Relaxed structures from a DFT study of Fe on Ga's site at the threading screw (c-type) dislocation in GaN (P63mc)

They can include metastable forms and reference structures, such as a clean host or a free molecule. Learned potentials proposed many of the starting structures, and made any amorphous part.

The defect in the dipole's cell (FeGa335N336, net moment 5 μB), relaxed in r2SCAN:
672
Lattice="17.5781 -19.2567 2.5678 20.6375 19.2567 -2.5087 0 0 10.3674" pbc="T T T"
N 15.384 13.302 -1.392
N 16.968 10.536 -1.339
N 23.314 10.562 -1.303
N 24.896 13.328 -1.291
N 20.14 10.553 -1.242
N 18.547 13.314 -1.186
N 21.723 13.324 -1.159
N 23.293 16.093 -0.988
Ga 13.75 8.701 -0.919
Ga 26.522 8.727 -0.888
N 20.118 16.084 -0.942
Ga 15.347 11.454 -0.802
Ga 15.344 5.951 -0.659
Ga 24.923 5.986 -0.677
Ga 16.941 8.704 -0.684
Ga 23.33 8.727 -0.667
Ga 24.926 11.475 -0.732
Ga 20.135 8.718 -0.597
Ga 18.536 11.461 -0.617
Ga 21.732 11.47 -0.596
Ga 16.936 14.211 -0.569
Ga 18.541 5.964 -0.509
Ga 21.733 5.978 -0.512
Ga 20.128 14.213 -0.456
Ga 23.322 14.221 -0.508
N 4.248 3.241 -0.25
Ga 16.953 3.214 -0.327
Ga 20.143 3.225 -0.277
Ga 23.324 3.244 -0.343
Ga 18.52 16.957 -0.232
Ga 21.705 16.965 -0.221
Ga 12.197 0.462 0.019
Ga 15.384 0.467 -0.009
Ga 18.567 0.471 0.005
Ga 21.738 0.483 0.015
Ga 24.881 0.516 -0.007
N 32.809 3.209 0.005
N 7.495 3.23 0.058
N 9.263 0.388 0.234
Ga 2.633 2.288 0.233
Ga 23.383 -2.263 0.383
Ga 5.828 2.287 0.353
Ga 34.46 2.262 0.388
N 28.254 -3.166 0.481
Ga 13.825 -2.283 0.48
N 9.052 5.951 0.501
N 31.229 5.962 0.474
Ga 26.566 -2.237 0.618
Ga 31.254 2.238 0.65
N 29.581 3.205 0.643
N 10.62 8.705 0.694
N 29.656 8.728 0.734
Ga 24.981 -5.016 0.782
N 8.948 -3.146 0.775
N 10.739 3.215 0.806
N 7.43 -5.926 0.919
Ga 12.243 -5.024 0.907
Ga 10.634 -2.244 0.937
Ga 9.05 2.386 0.871
Ga 7.394 5.032 0.871
Ga 32.87 5.014 0.85
N 28.066 5.962 0.929
N 12.222 5.946 0.97
N 13.793 8.699 1.037
Ga 10.65 -7.771 1.14
Ga 26.569 -7.781 1.078
Ga 8.986 7.78 1.148
N 26.487 8.73 1.067
Ga 28.154 -4.997 1.182
N 31.41 -3.146 1.167
N 15.392 11.441 1.151
N 24.9 11.496 1.223
N 5.814 -3.164 1.316
N 26.496 3.173 1.339
Ga 29.713 5.016 1.312
N 15.372 5.921 1.298
N 24.904 5.955 1.278
N 16.965 8.688 1.27
N 23.315 8.721 1.287
N 18.554 11.466 1.336
Ga 29.741 -7.786 1.441
Ga 9.063 -4.985 1.362
N 13.8 3.138 1.437
Ga 10.583 5.025 1.389
N 18.552 5.934 1.446
N 21.73 5.948 1.443
N 20.139 8.707 1.356
N 21.726 11.48 1.358
N 16.977 14.228 1.384
N 23.309 14.252 1.447
Ga 7.478 -7.772 1.497
N 34.524 -3.167 1.528
Ga 29.746 -2.199 1.531
Ga 12.163 7.788 1.535
Ga 28.116 7.8 1.544
N 20.138 14.237 1.497
N 16.972 3.166 1.63
N 23.333 3.183 1.614
Ga 13.756 10.538 1.644
Ga 31.335 -5.027 1.675
N 7.162 -0.371 1.663
N 28.252 0.359 1.719
N 20.153 3.18 1.679
Ga 26.523 10.564 1.715
N 18.547 16.994 1.722
N 21.713 17.002 1.734
Ga 5.877 -5.031 1.784
N 4.164 -0.39 1.807
Ga 28.128 2.294 1.84
Ga 26.53 5.054 1.814
Ga 15.346 7.783 1.838
Ga 24.931 7.81 1.847
Ga 15.371 13.256 1.837
Ga 7.396 -2.253 1.889
N 1.023 -0.409 1.857
N 32.879 -0.368 1.88
N 36.067 -0.41 1.929
N 15.413 0.395 1.948
Ga 13.751 5.028 1.867
Ga 16.951 10.527 1.892
Ga 23.334 10.559 1.927
Ga 24.929 13.318 1.937
N 12.251 0.29 1.975
N 18.588 0.419 1.961
N 21.775 0.426 1.972
N 24.978 0.414 1.957
Ga 18.544 7.791 1.997
Ga 21.738 7.805 2.001
Ga 20.14 10.547 1.988
Ga 18.542 13.288 2.043
N 29.541 -0.279 2.054
Ga 12.23 2.219 2.053
Ga 16.949 5.042 2.097
Ga 23.338 5.06 2.084
Ga 21.734 13.302 2.07
Ga 4.249 -2.28 2.189
Ga 32.913 -2.286 2.169
N 2.619 2.352 2.189
Ga 20.145 5.052 2.162
Ga 23.322 16.057 2.239
N 15.397 -16.029 2.308
N 18.61 -16.023 2.252
N 17.016 -2.337 2.277
N 20.208 -2.326 2.261
N 23.412 -2.321 2.342
Ga 8.805 0.344 2.308
Ga 15.38 2.288 2.317
Ga 24.94 2.314 2.283
N 34.445 2.344 2.348
N 5.805 2.38 2.302
Ga 20.127 16.042 2.286
N 13.836 -2.362 2.432
Ga 18.563 2.3 2.396
Ga 21.751 2.309 2.396
N 17.001 -13.29 2.503
N 20.212 -13.284 2.51
N 18.613 -5.071 2.484
N 21.812 -5.062 2.533
N 18.608 -10.549 2.605
N 17.01 -7.814 2.629
N 20.213 -7.807 2.615
N 15.418 -5.081 2.583
N 26.646 -2.338 2.596
Ga 2.601 0.462 2.591
Ga 5.717 0.474 2.584
N 31.232 2.424 2.64
N 13.788 -13.295 2.654
N 23.425 -13.288 2.69
N 15.402 -10.555 2.683
N 21.815 -10.545 2.683
N 25.01 -5.049 2.738
Ga 17.005 -0.453 2.699
Ga 20.183 -0.445 2.702
Ga 23.371 -0.431 2.731
Ga 34.483 0.444 2.698
Ga 31.368 0.546 2.698
Ga 37.655 0.453 2.671
Ga 17.015 -16.974 2.804
N 13.812 -7.817 2.794
N 23.414 -7.8 2.754
Ga 13.845 -0.459 2.752
Ga 26.579 -0.425 2.753
N 8.964 2.271 2.827
N 7.422 5.061 2.825
N 32.848 5.077 2.806
N 12.199 -10.54 2.909
N 25.016 -10.55 2.915
N 12.232 -5.092 2.859
N 10.679 -2.422 2.897
N 26.602 -7.797 3.034
Ga 18.615 -3.201 2.977
Ga 21.802 -3.189 3.014
Ga 4.202 3.213 2.976
Ga 15.417 -14.229 3.126
Ga 18.607 -14.222 3.06
Ga 21.793 -14.22 3.146
N 10.609 -7.773 3.097
N 28.201 -5.061 3.141
Ga 15.443 -3.211 3.065
Ga 10.716 -0.535 3.106
N 9.032 7.768 3.106
Ga 17.016 -11.472 3.236
Ga 20.202 -11.466 3.239
Ga 17.027 -5.962 3.202
Ga 20.209 -5.952 3.181
Ga 25 -3.166 3.187
Ga 32.875 3.198 3.228
Ga 15.43 -8.722 3.341
Ga 18.614 -8.713 3.255
Ga 21.797 -8.707 3.321
Ga 23.391 -5.941 3.309
N 9.01 -4.992 3.323
Ga 7.378 3.18 3.27
N 29.633 5.032 3.273
Ga 13.827 -11.473 3.387
Ga 23.385 -11.467 3.401
N 29.786 -7.798 3.398
Ga 13.853 -5.976 3.382
Ga 12.302 -3.241 3.363
N 10.628 4.972 3.351
Ga 24.975 -8.71 3.536
N 7.434 -7.756 3.455
N 29.929 -2.484 3.476
N 12.205 7.754 3.493
N 28.069 7.794 3.501
Ga 12.239 -8.707 3.569
Ga 26.558 -5.95 3.602
N 31.418 -5.087 3.628
N 13.791 10.53 3.6
Ga 10.65 -11.471 3.68
Ga 10.655 -5.935 3.725
N 5.845 -4.981 3.743
Ga 28.19 -3.232 3.703
Ga 8.979 5.926 3.725
Ga 31.29 5.943 3.7
N 26.488 10.563 3.671
N 7.429 -2.172 3.848
N 27.957 2.25 3.795
N 13.796 4.987 3.825
N 26.463 5.041 3.77
N 15.377 7.765 3.794
N 24.896 7.802 3.802
N 16.966 10.536 3.845
N 15.381 13.302 3.788
Ga 9.064 -8.697 3.9
Ga 28.151 -8.712 3.866
Ga 29.63 3.21 3.88
N 18.553 7.78 3.95
Ga 10.572 8.7 3.921
N 20.139 10.553 3.942
N 23.313 10.562 3.881
N 24.896 13.328 3.893
Ga 29.749 -5.968 4.026
Ga 9.079 -3.166 3.98
N 12.242 2.177 3.998
Ga 10.566 3.139 3.999
N 23.305 5.04 4.037
N 21.725 7.796 3.954
Ga 29.703 8.718 3.961
N 18.545 13.315 3.998
N 21.721 13.324 4.025
Ga 7.478 -5.931 4.146
N 32.989 -2.263 4.114
N 4.254 -2.233 4.145
Ga 29.727 -0.704 4.123
N 16.967 5.013 4.051
N 20.14 5.028 4.115
N 24.873 2.283 4.234
Ga 12.154 5.933 4.197
Ga 28.107 5.971 4.158
N 20.112 16.085 4.242
N 23.291 16.093 4.195
N 15.383 2.247 4.27
N 21.727 2.276 4.349
Ga 13.75 8.7 4.265
Ga 26.522 8.727 4.295
Ga 31.391 -3.306 4.393
N 18.559 2.266 4.351
Ga 15.346 11.455 4.383
Ga 5.896 -3.176 4.54
N 2.643 0.501 4.544
N 5.848 0.535 4.517
Ga 15.344 5.951 4.525
Ga 24.922 5.986 4.506
Ga 16.941 8.704 4.5
Ga 23.33 8.727 4.517
Ga 24.926 11.476 4.452
N 37.671 0.491 4.626
Ga 26.506 3.253 4.567
Ga 20.135 8.718 4.586
Ga 18.535 11.461 4.566
Ga 21.731 11.47 4.588
Ga 16.932 14.21 4.614
N 13.777 -0.509 4.708
N 16.977 -0.49 4.654
N 20.158 -0.482 4.656
N 23.314 -0.478 4.683
N 26.401 -0.477 4.713
N 31.308 0.409 4.65
N 34.492 0.481 4.652
Ga 13.743 3.2 4.66
Ga 18.541 5.964 4.675
Ga 21.732 5.979 4.672
Ga 20.126 14.213 4.727
Ga 23.321 14.222 4.676
N 17.006 -16.917 4.762
Ga 34.522 -3.228 4.756
Ga 23.324 3.244 4.841
N 18.6 -3.227 4.932
Ga 7.506 -0.403 4.902
Ga 28.01 0.508 4.926
N 4.248 3.241 4.933
Ga 16.952 3.214 4.857
Ga 20.143 3.226 4.907
N 18.604 -14.175 5.014
N 15.393 -3.233 5.022
N 21.805 -3.222 4.97
Ga 4.257 -0.449 5.04
Ga 18.51 16.956 4.952
Ga 21.702 16.965 4.962
N 15.405 -14.181 5.082
N 21.802 -14.166 5.1
N 20.213 -5.963 5.135
N 25.015 -3.216 5.148
Ga 1.056 -0.461 5.085
Ga 32.891 -0.507 5.093
N 10.464 -0.406 5.087
N 17.006 -11.443 5.19
N 20.209 -11.438 5.192
N 18.61 -8.704 5.209
N 17.006 -5.968 5.157
Ga 36.085 -0.475 5.155
Ga 12.197 0.462 5.203
Ga 15.384 0.467 5.175
Ga 18.567 0.471 5.188
Ga 21.737 0.484 5.198
Ga 24.878 0.516 5.177
N 7.495 3.23 5.242
N 32.809 3.209 5.189
N 13.804 -11.444 5.342
N 15.405 -8.706 5.295
N 21.816 -8.703 5.276
N 13.796 -5.964 5.339
N 23.42 -5.962 5.266
N 12.167 -3.207 5.327
N 23.412 -11.448 5.355
N 9.263 0.388 5.418
Ga 2.632 2.288 5.416
Ga 15.417 -16.06 5.535
Ga 18.602 -16.05 5.48
N 12.199 -8.703 5.526
N 25.017 -8.716 5.493
Ga 17.007 -2.284 5.506
Ga 20.194 -2.278 5.489
Ga 5.827 2.287 5.537
N 10.607 -11.465 5.637
N 26.619 -5.956 5.562
Ga 23.381 -2.263 5.567
Ga 34.458 2.259 5.572
Ga 17.012 -13.303 5.732
Ga 20.194 -13.295 5.739
N 10.591 -5.936 5.685
Ga 18.611 -5.035 5.713
N 28.242 -3.171 5.663
Ga 13.825 -2.283 5.664
N 9.052 5.95 5.684
N 31.229 5.961 5.658
Ga 18.607 -10.545 5.835
N 28.198 -8.727 5.823
Ga 20.205 -7.787 5.845
Ga 15.426 -5.039 5.813
Ga 21.798 -5.028 5.762
Ga 26.557 -2.237 5.799
Ga 31.254 2.235 5.831
N 29.581 3.203 5.827
Ga 13.832 -13.303 5.881
Ga 23.377 -13.301 5.916
Ga 15.423 -10.548 5.913
Ga 21.793 -10.542 5.912
N 9.02 -8.701 5.857
Ga 17.018 -7.792 5.859
N 10.619 8.704 5.877
N 29.656 8.728 5.918
Ga 13.833 -7.792 6.024
Ga 23.39 -7.785 5.982
N 29.787 -5.955 5.982
Ga 24.979 -5.016 5.966
N 8.948 -3.146 5.959
N 10.739 3.214 5.99
Ga 32.87 5.013 6.034
Ga 24.979 -10.553 6.142
Ga 12.238 -10.547 6.136
N 7.43 -5.926 6.102
Ga 12.243 -5.024 6.09
Ga 10.634 -2.244 6.121
Ga 9.05 2.385 6.055
Ga 7.393 5.032 6.055
N 28.066 5.961 6.113
N 12.222 5.946 6.154
N 13.793 8.699 6.221
Ga 10.65 -7.771 6.324
Ga 26.567 -7.782 6.261
N 31.367 -3.167 6.325
Ga 8.985 7.779 6.332
N 26.487 8.73 6.251
N 15.393 11.443 6.336
Ga 28.148 -5.001 6.365
N 24.9 11.495 6.407
Ga 9.063 -4.985 6.546
N 5.813 -3.164 6.5
N 26.496 3.172 6.524
Ga 29.713 5.015 6.495
N 15.372 5.922 6.482
N 24.904 5.954 6.461
N 16.965 8.688 6.454
N 20.139 8.707 6.54
N 23.315 8.721 6.471
N 18.554 11.466 6.52
N 21.726 11.48 6.541
Ga 29.738 -7.79 6.626
N 13.8 3.138 6.621
Ga 10.583 5.025 6.573
N 18.552 5.934 6.63
N 21.73 5.948 6.627
N 16.978 14.229 6.568
N 23.31 14.252 6.631
Ga 7.478 -7.772 6.681
N 34.509 -3.168 6.714
Ga 29.72 -2.204 6.704
Ga 12.163 7.788 6.718
Ga 28.116 7.8 6.727
N 20.139 14.237 6.681
N 7.162 -0.371 6.847
N 16.972 3.166 6.814
N 23.333 3.183 6.798
Ga 13.756 10.539 6.827
Ga 31.321 -5.04 6.857
N 28.25 0.355 6.909
N 20.153 3.179 6.863
Ga 26.524 10.564 6.899
N 18.553 16.995 6.905
N 21.715 17.002 6.917
Ga 5.876 -5.031 6.968
N 1.021 -0.409 7.041
N 4.163 -0.39 6.991
Ga 28.129 2.293 7.025
Ga 26.53 5.054 6.998
Ga 15.346 7.784 7.022
Ga 24.931 7.809 7.031
Ga 15.369 13.261 7.022
Ga 7.396 -2.253 7.072
N 32.869 -0.382 7.065
N 36.063 -0.412 7.113
N 15.413 0.395 7.131
N 18.588 0.419 7.144
N 24.977 0.414 7.141
Ga 13.751 5.028 7.051
Ga 16.951 10.527 7.075
Ga 23.334 10.559 7.11
Ga 24.929 13.317 7.12
N 29.543 -0.282 7.229
N 12.251 0.29 7.159
N 21.774 0.426 7.156
Ga 12.23 2.219 7.237
Ga 18.544 7.791 7.18
Ga 21.738 7.805 7.184
Ga 20.14 10.547 7.172
Ga 18.543 13.288 7.227
Ga 16.949 5.042 7.28
Ga 20.145 5.052 7.346
Ga 23.338 5.06 7.267
Ga 21.734 13.302 7.254
N 18.61 -16.023 7.436
Ga 4.248 -2.28 7.372
N 20.207 -2.326 7.445
Ga 32.883 -2.303 7.351
N 2.619 2.351 7.373
Ga 23.323 16.057 7.422
N 15.396 -16.031 7.492
N 17.016 -2.337 7.461
N 23.41 -2.321 7.526
Ga 8.805 0.344 7.492
Ga 15.38 2.288 7.5
Ga 24.94 2.314 7.467
N 34.442 2.338 7.531
N 5.805 2.38 7.486
Ga 20.13 16.042 7.469
N 13.836 -2.362 7.616
Ga 18.563 2.3 7.58
Ga 21.751 2.31 7.58
N 17 -13.291 7.687
N 20.212 -13.284 7.694
N 18.613 -5.071 7.667
N 21.811 -5.062 7.716
N 13.788 -13.295 7.838
N 18.608 -10.549 7.789
N 17.01 -7.814 7.813
N 20.212 -7.807 7.799
N 15.418 -5.081 7.767
N 26.637 -2.339 7.777
Ga 2.6 0.462 7.775
Ga 5.716 0.474 7.768
N 31.232 2.422 7.822
N 23.425 -13.289 7.874
N 15.402 -10.555 7.867
N 21.815 -10.546 7.866
N 23.413 -7.8 7.937
N 25.008 -5.05 7.922
Ga 13.845 -0.459 7.935
Ga 17.005 -0.453 7.883
Ga 20.182 -0.445 7.886
Ga 23.371 -0.431 7.914
Ga 26.577 -0.428 7.938
Ga 34.477 0.436 7.881
Ga 31.361 0.543 7.88
Ga 37.653 0.452 7.855
Ga 17.015 -16.975 7.988
N 13.812 -7.818 7.978
N 12.232 -5.092 8.043
N 8.964 2.271 8.011
N 7.422 5.061 8.009
N 32.848 5.076 7.99
N 25.016 -10.55 8.098
N 12.199 -10.541 8.093
N 10.679 -2.422 8.081
Ga 18.607 -14.222 8.244
N 26.601 -7.798 8.217
Ga 15.443 -3.211 8.249
Ga 18.615 -3.201 8.161
Ga 21.801 -3.189 8.198
Ga 4.202 3.213 8.159
Ga 15.416 -14.23 8.31
Ga 21.793 -14.22 8.33
N 10.609 -7.773 8.281
N 28.198 -5.063 8.324
Ga 10.716 -0.535 8.29
N 9.032 7.768 8.29
Ga 17.015 -11.473 8.42
Ga 20.202 -11.466 8.423
Ga 18.613 -8.713 8.439
Ga 17.027 -5.962 8.386
Ga 20.208 -5.952 8.365
Ga 24.997 -3.167 8.372
Ga 32.874 3.195 8.411
Ga 15.43 -8.722 8.524
Ga 21.797 -8.707 8.505
Ga 23.39 -5.942 8.493
N 9.01 -4.992 8.507
Ga 12.302 -3.241 8.547
Ga 7.377 3.18 8.454
N 10.628 4.972 8.535
N 29.633 5.031 8.456
Ga 13.827 -11.474 8.571
Ga 23.384 -11.467 8.585
N 7.434 -7.756 8.638
N 29.782 -7.801 8.583
Ga 13.853 -5.976 8.566
N 29.921 -2.499 8.646
Ga 24.974 -8.711 8.72
N 12.205 7.754 8.677
N 28.069 7.794 8.684
Ga 12.239 -8.707 8.753
Ga 26.556 -5.952 8.787
N 31.414 -5.103 8.797
N 13.792 10.531 8.783
Ga 10.65 -11.471 8.864
Ga 10.655 -5.935 8.909
N 5.845 -4.981 8.926
Ga 28.18 -3.234 8.886
Ga 8.98 5.927 8.909
Ga 31.29 5.943 8.883
N 26.489 10.563 8.854
N 7.429 -2.172 9.031
N 27.96 2.248 8.98
N 13.796 4.987 9.008
N 26.463 5.04 8.953
N 15.377 7.765 8.977
N 24.897 7.802 8.985
Ga 9.064 -8.697 9.084
Ga 28.148 -8.714 9.051
Ga 29.632 3.21 9.063
N 18.554 7.78 9.133
N 21.726 7.795 9.137
Ga 10.573 8.701 9.104
Ga 29.703 8.718 9.145
Ga 29.748 -5.967 9.21
Ga 9.079 -3.166 9.163
N 12.242 2.177 9.182
Ga 10.566 3.139 9.183
N 16.967 5.013 9.235
N 23.306 5.039 9.22
Ga 7.478 -5.931 9.329
N 4.255 -2.233 9.328
N 33.003 -2.247 9.304
Ga 29.736 -0.719 9.312
N 20.14 5.028 9.299
Ga 28.108 5.97 9.341
N 24.874 2.283 9.418
Ga 12.154 5.933 9.381
N 15.383 2.247 9.454
N 18.559 2.265 9.534
N 21.728 2.276 9.533
Fe 31.392 -3.304 9.582
Ga 5.896 -3.176 9.724
N 2.644 0.502 9.727
N 5.848 0.535 9.701
N 16.978 -0.49 9.837
N 20.159 -0.482 9.84
N 31.307 0.409 9.835
N 34.497 0.488 9.834
N 37.672 0.492 9.809
Ga 13.743 3.2 9.843
Ga 26.507 3.252 9.75
N 17.005 -16.918 9.945
Ga 34.528 -3.228 9.94
N 13.777 -0.509 9.892
N 23.316 -0.478 9.867
N 26.405 -0.477 9.898
N 18.601 -3.227 10.116
Ga 7.506 -0.403 10.085
Ga 28.016 0.506 10.106
N 18.604 -14.175 10.198
N 15.393 -3.233 10.206
N 21.807 -3.221 10.154
Ga 4.257 -0.449 10.224
N 15.404 -14.183 10.265
N 21.802 -14.166 10.284
N 17.006 -5.968 10.34
N 20.213 -5.963 10.319
N 25.02 -3.215 10.333
Ga 1.056 -0.461 10.269
Ga 32.896 -0.495 10.278
Ga 36.086 -0.474 10.338
N 10.464 -0.406 10.271
N 17.006 -11.444 10.374
N 20.209 -11.438 10.376
N 18.61 -8.704 10.392
N 23.421 -5.962 10.45
N 13.804 -11.445 10.526
N 23.412 -11.448 10.539
N 15.405 -8.706 10.478
N 21.816 -8.703 10.459
N 13.796 -5.964 10.522
N 12.167 -3.207 10.51
Ga 15.415 -16.063 10.717
Ga 18.601 -16.051 10.664
N 12.199 -8.704 10.709
N 25.018 -8.716 10.677
N 26.623 -5.954 10.746
Ga 17.007 -2.284 10.69
Ga 20.195 -2.278 10.672
N 10.608 -11.466 10.821
Ga 17.011 -13.304 10.915
Ga 20.194 -13.296 10.923
N 10.591 -5.936 10.868
Ga 18.611 -5.035 10.897
Ga 21.799 -5.028 10.945
Ga 18.607 -10.545 11.019
N 9.02 -8.701 11.04
N 28.199 -8.725 11.008
Ga 17.018 -7.792 11.043
Ga 20.205 -7.787 11.029
Ga 15.426 -5.039 10.997
Ga 13.832 -13.304 11.064
Ga 23.377 -13.301 11.1
Ga 15.423 -10.549 11.097
Ga 21.794 -10.542 11.095
Ga 13.833 -7.792 11.208
Ga 23.391 -7.785 11.166
N 29.797 -5.948 11.169
Ga 24.979 -10.552 11.326
Ga 12.238 -10.547 11.32
